Relaxed crystal structures

MgNbB4 (P6/mmm), relaxed in r2SCAN:
{"group": "P6/mmm", "cell": {"a": 3.044, "c": 7.044}, "sites": [["Nb", "1a", 0, 0, 0], ["Mg", "1b", 0, 0, 0.5], ["B", "4h", "1/3", "2/3", 0.2438]]}

ScNbB4 (P6/mmm), relaxed in PBEsol:
{"group": "P6/mmm", "cell": {"a": 3.081, "c": 6.815}, "sites": [["Nb", "1a", 0, 0, 0], ["Sc", "1b", 0, 0, 0.5], ["B", "4h", "1/3", "2/3", 0.2454]]}

ScNb2B6 (P6/mmm), relaxed in PBEsol:
{"group": "P6/mmm", "cell": {"a": 3.092, "c": 10.064}, "sites": [["Sc", "1a", 0, 0, 0], ["Nb", "2e", 0, 0, 0.3388], ["B", "4h", "1/3", "2/3", 0.1714], ["B", "2d", "1/3", "2/3", 0.5]]}

NbAl2B6 (P6/mmm), relaxed in PBEsol:
{"group": "P6/mmm", "cell": {"a": 2.995, "c": 10.048}, "sites": [["Nb", "1a", 0, 0, 0], ["Al", "2e", 0, 0, 0.3357], ["B", "4h", "1/3", "2/3", 0.1757], ["B", "2d", "1/3", "2/3", 0.5]]}

YNbB4 (P6/mmm), relaxed in r2SCAN:
{"group": "P6/mmm", "cell": {"a": 3.149, "c": 7.277}, "sites": [["Nb", "1a", 0, 0, 0], ["Y", "1b", 0, 0, 0.5], ["B", "4h", "1/3", "2/3", 0.2284]]}

YNbB4 (Immm), relaxed in r2SCAN:
{"group": "Immm", "cell": {"a": 3.174, "b": 5.494, "c": 7.183}, "sites": [["Nb", "2a", 0, 0, 0], ["Y", "2c", 0.5, 0.5, 0], ["B", "8l", 0, 0.3357, 0.2519]]}

YNbB4 (Pbam), relaxed in r2SCAN:
{"group": "Pbam", "cell": {"a": 6.158, "b": 11.907, "c": 3.605}, "sites": [["Y", "4g", 0.1263, 0.151, 0], ["Nb", "4g", 0.133, 0.4139, 0], ["B", "4h", 0.2941, 0.3121, 0.5], ["B", "4h", 0.3681, 0.4688, 0.5], ["B", "4h", 0.3834, 0.0484, 0.5], ["B", "4h", 0.4765, 0.194, 0.5]]}
